Relaxed structures from a DFT study of a 3-layer stack of GaSe in AbbA CaaC AbbA stacking; sites lettered from the bottom, anions in capitals

They can include metastable forms, forms that only their symmetry keeps from distorting, and reference structures, such as a clean host or a free molecule. Many lattices were held, and may come from another functional.

A free-standing sheet (6 Ga and 6 Se atoms), relaxed in r2SCAN+rVV10:
12
Lattice="3.2484 -1.8754 0 3.2484 1.8754 0 0 0 35" pbc="T T F"
Se 0 0 7.057
Ga 2.166 0 8.219
Ga 2.166 0 10.652
Se 0 0 11.814
Se 4.331 0 15.121
Ga 0 0 16.284
Ga 0 0 18.716
Se 4.331 0 19.879
Se 0 0 23.186
Ga 2.166 0 24.348
Ga 2.166 0 26.781
Se 0 0 27.943

A free-standing sheet (6 Ga and 6 Se atoms), relaxed in rev-vdW-DF2:
12
Lattice="3.2759 -1.8914 0 3.2759 1.8914 0 0 0 35" pbc="T T F"
Se 0 0 7.052
Ga 2.184 0 8.234
Ga 2.184 0 10.686
Se 0 0 11.87
Se 4.368 0 15.089
Ga 0 0 16.274
Ga 0 0 18.726
Se 4.368 0 19.911
Se 0 0 23.13
Ga 2.184 0 24.314
Ga 2.184 0 26.766
Se 0 0 27.948

A free-standing sheet (6 Ga and 6 Se atoms), relaxed in optB86b-vdW:
12
Lattice="3.2677 -1.8866 0 3.2677 1.8866 0 0 0 35" pbc="T T F"
Se 0 0 7.052
Ga 2.178 0 8.237
Ga 2.178 0 10.684
Se 0 0 11.871
Se 4.357 0 15.089
Ga 0 0 16.276
Ga 0 0 18.724
Se 4.357 0 19.911
Se 0 0 23.129
Ga 2.178 0 24.316
Ga 2.178 0 26.763
Se 0 0 27.948

A free-standing sheet (6 Ga and 6 Se atoms), relaxed in LDA:
12
Lattice="3.2099 -1.8532 0 3.2099 1.8532 0 0 0 35" pbc="T T F"
Se 0 0 7.29
Ga 2.14 0 8.457
Ga 2.14 0 10.861
Se 0 0 12.03
Se 4.28 0 15.127
Ga 0 0 16.298
Ga 0 0 18.702
Se 4.28 0 19.873
Se 0 0 22.97
Ga 2.14 0 24.139
Ga 2.14 0 26.543
Se 0 0 27.71
